Relaxed crystal structures

Cu2VO5 (P-3m1), relaxed in r2SCAN:
{"group": "P-3m1", "cell": {"a": 2.903, "c": 11.59}, "sites": [["Cu", "2d", "1/3", "2/3", 0.3896], ["V", "1a", 0, 0, 0], ["O", "1b", 0, 0, 0.5], ["O", "2d", "1/3", "2/3", 0.082], ["O", "2d", "1/3", "2/3", 0.6897]]}

Cu2VO5 (Pnnm), relaxed in r2SCAN:
{"group": "Pnnm", "cell": {"a": 9.13, "b": 8.072, "c": 5.63}, "sites": [["Cu", "4e", 0, 0, 0.248], ["Cu", "4g", 0.3995, 0.1443, 0.5], ["V", "4g", 0.2551, 0.2685, 0], ["O", "4g", 0.43, 0.3741, 0.5], ["O", "4g", 0.4288, 0.3705, 0], ["O", "4g", 0.1053, 0.4069, 0], ["O", "8h", 0.2452, 0.1501, 0.2415]]}

Cu2VO5 (C2/m), relaxed in r2SCAN:
{"group": "C2/m", "cell": {"a": 8.5, "b": 6.678, "c": 8.215, "beta": 122.66}, "sites": [["Cu", "4e", 0.25, 0.25, 0], ["Cu", "4i", 0.0582, 0, 0.2128], ["V", "4i", 0.139, 0.5, 0.3087], ["O", "8j", 1.0028, 0.2831, 0.1879], ["O", "4i", 0.3154, 0.5, 0.2813], ["O", "4i", 0.2177, 0.5, 0.5453], ["O", "4i", 0.1788, 0, 0.0468]]}

Cu2VO5 (C2/c), relaxed in r2SCAN:
{"group": "C2/c", "cell": {"a": 5.119, "b": 20.452, "c": 8.024, "beta": 101.6}, "sites": [["Cu", "4e", 0, 0.1967, 0.25], ["Cu", "4e", 0, 0.0553, 0.25], ["Cu", "8f", 0.5551, 0.1274, 0.4272], ["V", "4e", 0, 0.8057, 0.25], ["V", "4e", 0, 0.4448, 0.25], ["O", "8f", 0.2545, 0.1261, 0.2521], ["O", "8f", 0.2723, 0.2568, 0.3127], ["O", "8f", 0.2641, 0.9927, 0.3042], ["O", "8f", 0.6474, 0.353, 0.4229], ["O", "8f", 0.6425, 0.8951, 0.4212]]}

Cu2VO5 (Pnma), relaxed in r2SCAN:
{"group": "Pnma", "cell": {"a": 8.235, "b": 6.545, "c": 7.013}, "sites": [["Cu", "4b", 0, 0, 0.5], ["Cu", "4c", 0.2069, 0.25, 0.2014], ["V", "4c", 0.9196, 0.25, 0.8698], ["O", "8d", 0.106, 0.5305, 0.2713], ["O", "4c", 0.7791, 0.25, 1.0404], ["O", "4c", 0.1066, 0.25, 0.9627], ["O", "4c", 0.4281, 0.25, 0.0915]]}

Cu2VO5 (P-1), relaxed in r2SCAN:
{"group": "P-1", "cell": {"a": 7.746, "b": 8.1, "c": 6.082, "alpha": 88.96, "beta": 105.25, "gamma": 106.64}, "sites": [["Cu", "2i", 0.3096, 0.7024, 0.4507], ["Cu", "2i", 0.2962, 0.7017, 0.9388], ["Cu", "2i", 0.1021, 0.3855, 0.6317], ["Cu", "2i", 0.1037, 0.9119, 0.1656], ["V", "2i", 0.3132, 0.068, 0.6987], ["V", "2i", 0.2889, 0.3382, 0.1921], ["O", "2i", 0.1079, 0.149, 0.1211], ["O", "2i", 0.0907, 0.6782, 0.1997], ["O", "2i", 0.2855, 0.4615, 0.9548], ["O", "2i", 0.2912, 0.9345, 0.9137], ["O", "2i", 0.1341, 0.1564, 0.6468], ["O", "2i", 0.1272, 0.6324, 0.6371], ["O", "2i", 0.2748, 0.4509, 0.423], ["O", "2i", 0.2964, 0.9463, 0.4598], ["O", "2i", 0.4859, 0.2766, 0.2672], ["O", "2i", 0.5284, 0.2344, 0.7639]]}

Cu2VO5 (P-1), no spin, relaxed in r2SCAN:
{"group": "P-1", "cell": {"a": 7.851, "b": 8.376, "c": 6.257, "alpha": 86.72, "beta": 107.3, "gamma": 108.85}, "sites": [["Cu", "2i", 0.3092, 0.7012, 0.4589], ["Cu", "2i", 0.3, 0.6973, 0.9409], ["Cu", "2i", 0.1093, 0.3747, 0.6148], ["Cu", "2i", 0.0992, 0.918, 0.174], ["V", "2i", 0.3235, 0.0703, 0.6927], ["V", "2i", 0.284, 0.3338, 0.2015], ["O", "2i", 0.0954, 0.1414, 0.1003], ["O", "2i", 0.0834, 0.6988, 0.2485], ["O", "2i", 0.2952, 0.4744, 0.9953], ["O", "2i", 0.2972, 0.9167, 0.8825], ["O", "2i", 0.1567, 0.1607, 0.6714], ["O", "2i", 0.1556, 0.6171, 0.651], ["O", "2i", 0.2589, 0.4242, 0.42], ["O", "2i", 0.2914, 0.9838, 0.4401], ["O", "2i", 0.484, 0.2813, 0.2863], ["O", "2i", 0.5539, 0.2291, 0.7582]]}

Cu2VO5 (P-1), relaxed in r2SCAN:
{"group": "P-1", "cell": {"a": 5.243, "b": 6.294, "c": 5.93, "alpha": 103.4, "beta": 69.52, "gamma": 85.26}, "sites": [["Cu", "2i", 0.7937, 0.3912, 0.8949], ["Cu", "2i", 0.3983, 0.1989, 0.7036], ["V", "2i", 0.0343, 0.1593, 0.2808], ["O", "2i", 0.2629, 0.9176, 0.1485], ["O", "2i", 0.7073, 0.0936, 0.3671], ["O", "2i", 0.092, 0.3144, 0.046], ["O", "2i", 0.0803, 0.2914, 0.5405], ["O", "2i", 0.4969, 0.5253, 0.219]]}

Cu2VO5 (P21/c), relaxed in r2SCAN:
{"group": "P2_1/n", "cell": {"a": 14.406, "b": 8.111, "c": 6.016, "beta": 97.72}, "sites": [["Cu", "4e", 0.1565, 0.6291, 0.4638], ["Cu", "4e", 0.1473, 0.6278, 0.9592], ["Cu", "4e", 0.0471, 0.3676, 0.6467], ["Cu", "4e", 0.0576, 0.8956, 0.174], ["V", "4e", 0.1541, 0.9931, 0.7175], ["V", "4e", 0.1441, 0.2681, 0.1968], ["O", "4e", 0.0563, 0.1287, 0.1606], ["O", "4e", 0.0651, 0.6599, 0.1921], ["O", "4e", 0.1327, 0.3923, 0.9608], ["O", "4e", 0.1456, 0.8687, 0.9452], ["O", "4e", 0.059, 0.1252, 0.6769], ["O", "4e", 0.0503, 0.6058, 0.6293], ["O", "4e", 0.144, 0.385, 0.4428], ["O", "4e", 0.1512, 0.8722, 0.4896], ["O", "4e", 0.2447, 0.155, 0.2261], ["O", "4e", 0.2587, 0.1065, 0.7482]]}

Cu2VO5 (P-1), relaxed in r2SCAN:
{"group": "P-1", "cell": {"a": 11.529, "b": 5.077, "c": 5.981, "alpha": 88.1, "beta": 84.09, "gamma": 92.59}, "sites": [["Cu", "1c", 0, 0.5, 0], ["Cu", "1g", 0, 0.5, 0.5], ["Cu", "2i", 0.3979, 0.8856, 0.912], ["Cu", "2i", 0.3919, 0.9171, 0.4017], ["Cu", "2i", 0.4007, 0.3975, 0.6677], ["V", "2i", 0.2542, 0.4045, 0.1979], ["V", "2i", 0.141, 0.0011, 0.7172], ["O", "2i", 0.0999, 0.4002, 0.2298], ["O", "2i", 0.2933, 0.0893, 0.2014], ["O", "2i", 0.3158, 0.5488, 0.9415], ["O", "2i", 0.3052, 0.5485, 0.4229], ["O", "2i", 0.0885, 0.3233, 0.7281], ["O", "2i", 0.3017, 0.0303, 0.6852], ["O", "2i", 0.0944, 0.8326, 0.5093], ["O", "2i", 0.0953, 0.831, 0.9519], ["O", "2i", 0.4978, 0.8097, 0.1454], ["O", "2i", 0.5002, 0.7459, 0.5828]]}

Cu2VO5 (Cmcm), relaxed in r2SCAN:
{"group": "Cmcm", "cell": {"a": 3.504, "b": 9.734, "c": 11.103}, "sites": [["V", "4c", 0, 0.1218, 0.25], ["Cu", "8f", 0, 0.153, 0.5543], ["O", "4c", 0, 0.6899, 0.25], ["O", "8f", 0, 0.0155, 0.1333], ["O", "8f", 0, 0.3002, 0.058]]}

Cu2VO5 (P-1), relaxed in HSE06:
{"group": "P-1", "cell": {"a": 7.452, "b": 8.159, "c": 6.112, "alpha": 88.43, "beta": 96.82, "gamma": 104.1}, "sites": [["Cu", "2i", 0.3137, 0.6995, 0.9672], ["Cu", "2i", 0.2981, 0.6956, 0.4698], ["Cu", "2i", 0.0915, 0.3852, 0.1438], ["Cu", "2i", 0.1278, 0.927, 0.6833], ["V", "2i", 0.2968, 0.0594, 0.2136], ["V", "2i", 0.3057, 0.3426, 0.707], ["O", "2i", 0.1445, 0.1635, 0.6817], ["O", "2i", 0.1336, 0.6922, 0.7037], ["O", "2i", 0.2682, 0.4524, 0.473], ["O", "2i", 0.2878, 0.9354, 0.4455], ["O", "2i", 0.1071, 0.148, 0.1773], ["O", "2i", 0.0955, 0.6219, 0.121], ["O", "2i", 0.2879, 0.4525, 0.9405], ["O", "2i", 0.2985, 0.9339, 1.0019], ["O", "2i", 0.5224, 0.2945, 0.7427], ["O", "2i", 0.4872, 0.2224, 0.2266]]}

Ga2GeO5 (P21/c), no spin, relaxed in r2SCAN:
{"group": "P2_1/n", "cell": {"a": 14.329, "b": 8.223, "c": 5.854, "beta": 101.58}, "sites": [["Ga", "4e", 0.1612, 0.6229, 0.4562], ["Ga", "4e", 0.1501, 0.6249, 0.9507], ["Ga", "4e", 0.0505, 0.3621, 0.6419], ["Ga", "4e", 0.0566, 0.8888, 0.1636], ["Ge", "4e", 0.1478, 0.9896, 0.7025], ["Ge", "4e", 0.1462, 0.2589, 0.1926], ["O", "4e", 0.0514, 0.118, 0.128], ["O", "4e", 0.061, 0.6536, 0.1788], ["O", "4e", 0.1392, 0.3879, 0.9503], ["O", "4e", 0.1437, 0.8625, 0.9415], ["O", "4e", 0.051, 0.1277, 0.6627], ["O", "4e", 0.0603, 0.5997, 0.6397], ["O", "4e", 0.1427, 0.3775, 0.4378], ["O", "4e", 0.1478, 0.8704, 0.4574], ["O", "4e", 0.2511, 0.1389, 0.2523], ["O", "4e", 0.252, 0.1104, 0.7497]]}

Ga2GeO5 (P-1), no spin, relaxed in r2SCAN:
{"group": "P-1", "cell": {"a": 11.346, "b": 5.095, "c": 5.96, "alpha": 89.11, "beta": 82.31, "gamma": 93.28}, "sites": [["Ga", "1c", 0, 0.5, 0], ["Ga", "1g", 0, 0.5, 0.5], ["Ga", "2i", 0.3953, 0.8793, 0.9045], ["Ga", "2i", 0.3659, 0.8676, 0.403], ["Ga", "2i", 0.3947, 0.3784, 0.6532], ["Ge", "2i", 0.2498, 0.3669, 0.182], ["Ge", "2i", 0.1135, -0.0035, 0.7212], ["O", "2i", 0.0976, 0.3657, 0.2239], ["O", "2i", 0.3062, 0.0494, 0.165], ["O", "2i", 0.3194, 0.534, 0.9301], ["O", "2i", 0.3073, 0.5146, 0.4138], ["O", "2i", 0.0926, 0.3343, 0.7258], ["O", "2i", 0.2997, 0.043, 0.6711], ["O", "2i", 0.1009, 0.821, 0.4825], ["O", "2i", 0.0994, 0.8175, 0.9676], ["O", "2i", 0.4976, 0.8118, 0.1616], ["O", "2i", 0.4779, 0.7303, 0.607]]}

Cu2VO5 (P-1), relaxed in r2SCAN:
{"group": "P-1", "cell": {"a": 4.92, "b": 5.28, "c": 8.218, "alpha": 113.82, "beta": 91.9, "gamma": 101.64}, "sites": [["Cu", "2i", 0.0607, 0.8084, 0.6145], ["Cu", "2i", 0.1935, 0.84, 0.9925], ["V", "2i", 0.457, 0.5956, 0.2812], ["O", "2i", 0.0593, 0.0105, 0.8641], ["O", "2i", 0.2054, 0.5315, 0.4161], ["O", "2i", 0.271, 0.1295, 0.5922], ["O", "2i", 0.2957, 0.666, 0.1273], ["O", "2i", 0.4252, 0.7106, 0.8223]]}

Cu2VO5 (P-1), relaxed in HSE06:
{"group": "P-1", "cell": {"a": 4.931, "b": 5.29, "c": 8.557, "alpha": 114.25, "beta": 89.26, "gamma": 101.27}, "sites": [["Cu", "2i", 0.0912, 0.792, 0.6266], ["Cu", "2i", 0.1862, 0.8351, 0.9942], ["V", "2i", 0.4418, 0.6022, 0.2716], ["O", "2i", 0.0676, 0.0008, 0.8703], ["O", "2i", 0.2011, 0.5351, 0.4097], ["O", "2i", 0.3049, 0.1266, 0.6184], ["O", "2i", 0.2726, 0.6665, 0.1283], ["O", "2i", 0.4242, 0.6973, 0.8312]]}
